Relaxed surfaces of CHf2Mg2 (P-3m1)

Miller indices refer to the conventional cell with roughly a = 3.3 Å, c = 10.3 Å. A slab's termination, or an adsorbate's site, needn't be the most stable one. Unless it was free, the lattice is the bulk crystal's, which may come from another functional.

A (0001) slab (2 C, 4 Hf and 4 Mg atoms), relaxed in r2SCAN:
10
Lattice="3.2754 0 0 -1.6377 2.8366 0 0 0 32.9992" pbc="T T F"
Mg 0 1.891 7.49
Hf 1.638 0.946 10.095
C 0 0 11.35
Hf 0 1.891 12.583
Mg 1.638 0.946 15.204
Mg 0 1.891 17.795
Hf 1.638 0.946 20.416
C 0 0 21.649
Hf 0 1.891 22.904
Mg 1.638 0.946 25.509

A (01-11) slab (6 C, 12 Hf and 12 Mg atoms), relaxed in r2SCAN:
30
Lattice="3.2754 0 0 -1.6377 10.6805 0 0 0 30.2744" pbc="T T F"
Mg 1.638 6.578 7.744
Hf 0 9.307 7.845
C 0 0.031 8.221
Hf 1.638 1.442 8.925
Mg 0 4.251 9.173
Mg 0 7.258 10.341
Hf 1.638 9.969 10.449
C 1.638 0.758 11.035
Hf 0 2.189 11.59
Mg 1.638 4.982 11.89
Mg 1.638 7.988 13.036
Hf 1.638 0.076 13.169
C 0 1.509 13.766
Hf 1.638 2.951 14.36
Mg 0 5.72 14.567
Mg 0 8.727 15.707
Hf 0 0.816 15.914
C 1.638 2.257 16.509
Hf 0 3.691 17.106
Mg 1.638 6.459 17.239
Mg 1.638 9.465 18.385
Hf 1.638 1.578 18.685
C 0 3.009 19.239
Hf 1.638 4.478 19.826
Mg 0 7.189 19.934
Mg 0 10.197 21.101
Hf 0 2.325 21.35
C 1.638 3.735 22.053
Hf 0 5.14 22.43
Mg 1.638 7.869 22.531

A (01-12) slab (6 C, 12 Hf and 12 Mg atoms), relaxed in r2SCAN:
30
Lattice="3.2754 0 0 0 11.7564 0 0 0 27.8868" pbc="T T F"
Hf 0 8.914 7.634
Mg 1.638 2.965 7.66
C 1.638 10.37 7.678
Hf 0 0.153 8.016
Mg 1.638 6.142 7.985
Mg 0 4.312 10.044
Hf 1.638 10.181 10.008
C 0 11.746 10.235
Hf 1.638 1.515 10.428
Mg 0 7.487 10.449
Mg 1.638 5.662 12.501
Hf 0 11.59 12.463
C 1.638 1.367 12.698
Hf 0 2.912 12.937
Mg 1.638 8.851 12.935
Hf 1.638 1.195 14.949
Mg 0 7.012 14.952
C 0 2.74 15.189
Hf 1.638 4.273 15.424
Mg 0 10.201 15.385
Mg 1.638 8.376 17.437
Hf 0 2.592 17.459
C 1.638 4.117 17.652
Mg 1.638 11.55 17.842
Hf 0 5.682 17.879
Hf 1.638 3.954 19.871
Mg 0 9.721 19.902
Mg 0 1.141 20.226
C 0 5.493 20.208
Hf 1.638 6.949 20.253

A (10-11) slab (6 C, 12 Hf and 12 Mg atoms), relaxed in r2SCAN:
30
Lattice="3.2754 0 0 1.6377 10.6805 0 0 0 31.1529" pbc="T T F"
Hf 3.276 8.073 7.725
C 1.638 9.145 8.635
Mg 3.276 5.13 8.906
Mg 1.638 2.483 9.104
Hf 3.275 10.087 9.929
Hf 1.638 7.446 10.258
C 3.276 8.447 11.481
Mg 3.276 1.667 11.634
Mg 1.638 4.417 11.563
Hf 1.638 9.372 12.694
Hf 3.276 6.752 12.953
Mg 3.275 3.675 14.179
C 1.638 7.681 14.213
Mg 1.638 0.947 14.314
Hf 3.275 8.605 15.455
Hf 1.638 5.976 15.698
Mg 1.638 2.953 16.839
C 3.275 6.9 16.94
Mg 3.276 0.225 16.974
Hf 1.638 7.828 18.2
Hf 3.275 5.209 18.459
Mg 3.275 2.233 19.519
Mg 3.275 10.164 19.59
C 1.638 6.133 19.672
Hf 3.275 7.135 20.894
Hf 1.638 4.494 21.224
Mg 1.637 1.417 22.049
Mg 1.637 9.45 22.246
C 3.275 5.435 22.517
Hf 1.638 6.507 23.428

A (02-23) slab (8 C, 16 Hf and 16 Mg atoms), relaxed in r2SCAN:
40
Lattice="3.2754 0 0 -1.6377 22.2828 0 0 0 24.9801" pbc="T T F"
Hf 0 9.156 7.636
Mg 1.638 6.426 7.835
C 1.638 10.605 7.827
Hf 0 12.086 8.347
Mg 1.638 14.895 8.285
Mg 1.638 18.031 8.975
Hf 0 20.832 8.963
C 0 0.001 9.146
Mg 0 4.288 9.511
Hf 1.638 1.486 9.661
Hf 1.638 10.132 10.116
Mg 0 7.425 10.326
C 0 11.667 10.546
Mg 0 15.974 10.792
Hf 1.638 13.152 10.903
Hf 1.638 21.823 11.438
Mg 0 19.091 11.583
C 1.638 1.087 11.856
Mg 1.638 5.364 12.09
Hf 0 2.569 12.214
Hf 0 11.281 12.766
Mg 1.638 8.486 12.89
C 1.638 12.763 13.124
Mg 1.638 17.042 13.397
Hf 0 14.31 13.542
Hf 1.638 0.698 14.077
Mg 1.637 20.158 14.188
C 0 2.183 14.435
Mg 0 6.425 14.654
Hf 1.638 3.718 14.864
Hf 1.638 12.363 15.319
Mg 0 9.562 15.469
C 0 13.848 15.834
Hf 1.638 15.301 16.017
Mg 0 18.101 16.005
Hf 0 1.764 16.633
Mg -0.001 21.238 16.695
Mg 1.638 7.424 17.145
C 1.638 3.244 17.153
Hf 0 4.694 17.344

A (01-13) slab (6 C, 12 Hf and 12 Mg atoms), relaxed in r2SCAN:
30
Lattice="3.2754 0 0 -1.6377 13.3583 0 0 0 27.924" pbc="T T F"
Mg 0 4.224 7.655
Hf 1.638 1.558 8.491
C 1.638 13.344 8.456
Hf 0 11.904 8.671
Mg 1.638 9.261 9.544
Mg 1.638 6.042 9.735
Hf 0 3.347 10.616
C 1.638 1.808 10.705
Hf 0 0.227 10.776
Mg 0 11.021 11.704
Mg 0 7.79 11.853
Hf 1.638 5.176 12.811
Hf 1.638 2.057 12.924
C 0 3.609 12.873
Mg 1.638 12.817 13.908
Mg 1.638 9.577 14.016
Hf 0 6.979 15
Hf 0 3.859 15.113
C 1.638 5.427 15.051
Mg 1.637 1.246 16.072
Mg 0 11.373 16.22
Hf 1.638 8.808 17.148
C 0 7.227 17.219
Hf 1.638 5.688 17.308
Mg 0 2.993 18.189
Mg 1.638 13.133 18.38
Hf 0 10.49 19.253
Hf 0 7.478 19.433
C 1.638 9.05 19.469
Mg 1.638 4.812 20.269

A (01-13) slab (12 C, 24 Hf and 24 Mg atoms), relaxed in r2SCAN:
60
Lattice="3.2754 0 0 0 26.7166 0 0 0 28.235" pbc="T T F"
C 0 0.122 7.579
Hf 1.638 1.695 7.671
Hf 1.638 25.377 7.768
Mg 0 22.65 8.522
Mg 0 19.358 8.781
Mg 1.638 6.024 8.963
Mg 1.638 10.022 9.278
C 0 15.014 9.612
Hf 1.638 16.59 9.636
Hf 0 3.409 9.779
Hf 0 0.289 9.906
C 1.638 1.871 9.854
Hf 1.638 13.573 9.904
Mg 1.638 24.396 10.738
Mg 1.638 21.159 10.857
Mg 0 7.85 10.967
Mg 0 11.334 11.379
Hf 0 18.447 11.744
C 1.638 16.918 11.839
Hf 0 15.331 11.931
C 0 3.662 12.033
Hf 1.638 5.23 11.983
Hf 1.638 2.109 12.079
Mg 0 26.19 12.981
Mg 1.638 9.443 13.077
Mg 0 22.945 13.056
Mg 1.638 13.027 13.202
C 0 18.746 14.002
Hf 1.638 20.3 13.96
Hf 1.638 17.192 14.062
C 1.638 5.455 14.233
Hf 0 7.009 14.173
Hf 0 3.9 14.275
Mg 0 11.174 15.033
Mg 1.638 1.256 15.179
Mg 0 14.757 15.158
Mg 1.638 24.728 15.254
C 1.638 20.539 16.202
Hf 0 22.091 16.156
Hf 1.638 8.87 16.304
Hf 0 18.971 16.252
C 0 7.283 16.396
Hf 1.638 5.754 16.491
Mg 1.638 12.867 16.856
Mg 1.638 16.351 17.268
Mg 0 3.042 17.378
Mg 0 26.522 17.497
Hf 0 10.627 18.331
Hf 1.638 23.912 18.329
C 0 22.329 18.381
Hf 1.638 20.792 18.456
Hf 0 7.61 18.599
C 1.638 9.186 18.623
Mg 0 14.179 18.957
Mg 0 18.177 19.272
Mg 1.638 4.842 19.454
Mg 1.638 1.55 19.713
Hf 0 25.54 20.467
Hf 0 22.505 20.564
C 1.638 24.079 20.656

A (11-23) slab (7 C, 14 Hf and 14 Mg atoms), relaxed in r2SCAN:
35
Lattice="5.6732 0 0 2.8366 11.409 0 0 0 24.9322" pbc="T T F"
Hf 6.766 7.432 7.619
Mg 1.886 4.287 8.078
C 2.819 8.473 8.112
Mg 0.872 1.316 8.539
Hf 4.562 9.59 8.532
Hf 3.762 6.681 9.022
Mg 4.742 3.679 9.354
C 5.678 7.891 9.434
Mg 3.674 0.643 9.716
Hf 7.59 9.009 10.08
Hf 6.598 6.066 10.454
Mg 1.935 3.002 10.923
C 2.84 7.161 11
Mg 3.78 11.313 11.184
Hf 4.743 8.288 11.475
Hf 3.791 5.354 11.951
Mg 4.76 2.284 12.256
C 5.673 6.472 12.466
Mg 6.586 10.661 12.676
Hf 7.556 7.591 12.982
Hf 6.604 4.656 13.457
Mg 1.893 1.631 13.748
C 2.833 5.783 13.932
Mg 3.739 9.943 14.009
Hf 4.748 6.878 14.478
Hf 3.756 3.936 14.853
Mg 4.836 0.892 15.217
C 5.668 5.054 15.498
Mg 6.605 9.265 15.578
Hf 1.911 6.263 15.911
Mg 1.965 0.219 16.393
Hf 1.112 3.354 16.4
C 2.854 4.472 16.821
Mg 3.787 8.657 16.855
Hf 4.581 5.512 17.313

A (10-13) slab (12 C, 24 Hf and 24 Mg atoms), relaxed in r2SCAN:
60
Lattice="6.5509 0 0 1.6377 13.3583 0 0 0 28.1192" pbc="T T F"
C 1.638 13.104 7.695
Hf 1.638 11.088 8.247
Mg 1.639 7.765 8.291
Mg 4.913 7.822 8.263
Hf 4.913 11.143 8.274
Hf 1.628 0.295 8.887
Hf 4.925 0.294 8.889
Mg 1.662 3.546 9.294
Mg 4.888 3.535 9.295
C 3.271 11.555 9.675
C 6.555 11.554 9.675
Mg 3.281 6.071 10.261
Mg 6.545 6.064 10.251
Hf 3.292 9.39 10.368
Hf 6.534 9.389 10.366
Hf 1.638 11.879 11.224
Hf 4.913 11.927 11.199
Mg 6.553 1.717 11.345
Mg 3.274 1.734 11.354
C 1.638 9.741 11.886
C 4.913 9.753 11.89
Mg 1.644 4.328 12.377
Mg 4.908 4.325 12.376
Hf 1.64 7.583 12.54
Hf 4.912 7.589 12.54
Hf 3.273 10.105 13.389
Hf 6.553 10.102 13.388
Mg 3.273 13.325 13.599
Mg 6.553 13.329 13.588
C 3.277 7.94 14.061
C 6.55 7.934 14.058
Mg 3.273 2.546 14.531
Mg 6.553 2.549 14.52
Hf 3.273 5.773 14.731
Hf 6.554 5.769 14.73
Hf 1.636 8.291 15.579
Hf 4.915 8.285 15.58
Mg 1.631 11.546 15.742
Mg 4.919 11.549 15.743
C 1.637 6.134 16.233
C 4.914 6.121 16.229
Mg 1.635 0.799 16.774
Mg 4.915 0.782 16.765
Hf 4.913 3.947 16.92
Hf 1.637 3.995 16.895
Hf 3.292 6.485 17.753
Hf 6.534 6.484 17.751
Mg 3.281 9.811 17.868
Mg 6.545 9.803 17.858
C 3.271 4.321 18.444
C 6.555 4.32 18.445
Mg 1.614 12.328 18.826
Mg 4.938 12.339 18.824
Hf 3.264 2.222 19.23
Hf 6.561 2.221 19.232
Hf 4.913 4.731 19.845
Mg 1.636 8.109 19.828
Hf 1.637 4.786 19.872
Mg 4.914 8.052 19.856
C 1.637 2.77 20.425

A (20-23) slab (16 C, 32 Hf and 32 Mg atoms), relaxed in r2SCAN:
80
Lattice="6.5509 0 0 1.6377 22.2828 0 0 0 25.5558" pbc="T T F"
Hf 3.275 7.444 7.698
Hf 6.551 7.436 7.7
C 1.638 19.99 7.809
Mg 1.66 1.714 8.27
Mg 4.892 1.714 8.27
Mg 3.276 4.383 8.433
Mg 6.551 4.367 8.433
C 1.637 8.395 8.732
C 4.914 8.393 8.733
Hf 3.271 20.832 8.8
Hf 6.555 20.832 8.801
Hf 1.638 18.205 8.901
Hf 4.913 18.271 8.898
Mg 3.282 12.373 9.605
Mg 6.545 12.374 9.605
Mg 1.638 15.046 9.737
Mg 4.913 15.093 9.693
Hf 1.639 6.499 10.121
Hf 4.912 6.499 10.122
Hf 3.276 9.165 10.128
Hf 6.55 9.166 10.127
C 3.272 19.038 10.147
C 6.555 19.038 10.147
Mg 3.276 0.633 10.715
Mg 6.551 0.621 10.706
Mg 1.645 3.367 11.003
Mg 4.906 3.366 11.003
Hf 3.291 17.165 11.438
Hf 6.535 17.165 11.438
C 3.276 7.341 11.473
C 6.551 7.339 11.472
Hf 1.638 19.791 11.541
Hf 4.913 19.829 11.5
Mg 1.638 11.256 12.004
Mg 4.913 11.253 12.017
Mg 3.284 14 12.282
Mg 6.542 13.999 12.283
Hf 3.276 5.491 12.777
Hf 6.551 5.487 12.777
Hf 1.637 8.126 12.778
Hf 4.913 8.129 12.778
C 1.638 17.936 12.779
C 4.913 17.964 12.777
Mg 3.267 21.899 13.274
Mg 6.559 21.9 13.273
Mg 6.551 2.363 13.539
Mg 3.276 2.361 13.552
Hf 4.913 16.108 14.015
C 1.637 6.275 14.082
C 4.914 6.277 14.084
Hf 1.638 16.07 14.056
Hf 3.26 18.734 14.118
Hf 6.567 18.734 14.118
Mg 3.268 10.25 14.553
Mg 6.558 10.25 14.553
Mg 1.638 12.984 14.841
Mg 4.913 12.996 14.85
Hf 1.637 4.451 15.428
Hf 4.914 4.451 15.429
Hf 3.274 7.117 15.435
Hf 6.552 7.117 15.434
C 3.279 16.861 15.409
C 6.547 16.861 15.408
Mg 4.913 20.853 15.819
Mg 1.638 20.806 15.863
Mg 1.631 1.243 15.951
Mg 4.92 1.242 15.951
Hf 1.638 17.628 16.658
Hf 4.913 17.694 16.655
C 3.276 5.221 16.824
C 6.55 5.224 16.823
Hf 3.28 15.067 16.756
Hf 6.547 15.067 16.755
Mg 1.637 9.233 17.123
Mg 4.913 9.249 17.123
Mg 3.254 11.902 17.285
Mg 6.572 11.902 17.286
C 4.913 15.909 17.747
Hf 1.638 6.173 17.858
Hf 4.913 6.18 17.856

A (12-33) slab (10 C, 20 Hf and 20 Mg atoms), relaxed in r2SCAN:
50
Lattice="8.666 0 0 -0.619 10.7876 0 0 0 25.1424" pbc="T T F"
Mg 0.392 4.304 7.77
Hf 7.27 1.587 8.015
C 5.506 0.41 8.077
Hf 3.197 9.885 8.165
Mg 6.174 4.533 8.641
Mg 1.22 7.299 8.567
C 2.516 0.597 8.957
Hf 0.089 10.184 8.996
Hf 4.311 1.953 9.052
Mg 6.832 7.536 9.513
Mg 3.001 4.895 9.598
C 8.044 0.919 9.946
Hf 1.241 2.234 9.963
Hf 5.529 10.434 10.091
Mg 3.748 7.844 10.508
Mg -0.071 5.18 10.695
Hf 6.819 2.54 11.013
C 4.944 1.278 11.064
Hf 2.459 10.751 11.091
Mg 0.607 8.208 11.492
Mg 5.53 5.472 11.599
C 1.843 1.615 12.043
Hf 3.699 2.877 12.016
Hf -0.002 0.317 12.065
Mg 6.222 8.471 12.544
Mg 2.444 5.833 12.598
Hf 5.586 0.64 13.126
C 7.442 1.901 13.099
Hf 0.621 3.2 13.077
Mg 3.136 8.831 13.543
Mg 8.059 6.096 13.651
Hf 2.466 0.976 14.129
C 4.341 2.238 14.079
Hf 6.207 3.553 14.051
Mg 0.071 9.124 14.447
Mg 4.918 6.46 14.635
Hf 3.137 3.87 15.051
Hf 8.044 1.283 15.179
C 1.241 2.598 15.196
Mg 5.665 9.409 15.544
Mg 1.834 6.768 15.629
Hf 4.974 1.563 16.09
Hf -0.089 4.12 16.146
C 6.769 2.919 16.186
Mg 2.493 9.771 16.502
Mg 7.446 7.005 16.576
Hf 5.469 4.419 16.978
Hf 2.015 1.929 17.127
C 3.779 3.106 17.066
Mg -0.392 10 17.373

A (12-31) slab (10 C, 20 Hf and 20 Mg atoms), relaxed in r2SCAN:
50
Lattice="8.666 0 0 -3.095 10.3526 0 0 0 25.2216" pbc="T T F"
Mg 1.894 6.505 7.695
Hf 3.821 9.131 7.772
C 8.605 0.097 7.928
Hf 1.721 1.234 8.091
Mg 3.638 3.962 8.32
Hf 0.726 9.251 8.644
C 5.616 0.093 8.844
Mg -1.158 6.563 8.78
Hf 7.407 1.419 9.188
Mg 0.659 4.018 9.233
Mg 4.378 6.694 9.728
Hf -2.514 9.302 9.753
C 2.482 0.218 9.858
Hf 4.349 1.491 10.157
Mg 6.151 4.136 10.298
Mg 1.266 6.821 10.75
Hf 3.093 9.405 10.808
C 8.045 0.348 11.029
Hf 1.254 1.592 11.234
Mg 3.058 4.241 11.406
Mg -1.836 6.896 11.821
Hf -0.003 9.543 11.819
C 4.94 0.46 12.075
Hf 6.795 1.7 12.304
Mg -0.041 4.338 12.338
Mg 3.755 7.014 12.884
Hf 5.585 9.652 12.917
C 1.869 0.539 13.147
Hf 3.717 1.809 13.403
Mg 5.55 4.456 13.4
Mg 0.656 7.111 13.815
Hf 2.46 9.76 13.988
C 7.43 0.651 14.193
Hf 0.621 1.947 14.413
Mg 2.448 4.531 14.472
Mg 6.23 7.216 14.924
Hf -0.635 9.861 15.065
C 4.327 0.781 15.363
Hf 6.228 2.05 15.469
Mg -0.664 4.658 15.494
Mg 3.055 7.334 15.989
Hf 4.973 9.933 16.033
C 1.193 0.907 16.378
Mg 4.872 4.789 16.442
Hf 2.988 2.101 16.578
Mg 0.076 7.39 16.902
Hf 1.993 10.118 17.13
C 6.87 0.902 17.293
Hf -0.107 2.221 17.449
Mg 1.82 4.846 17.526
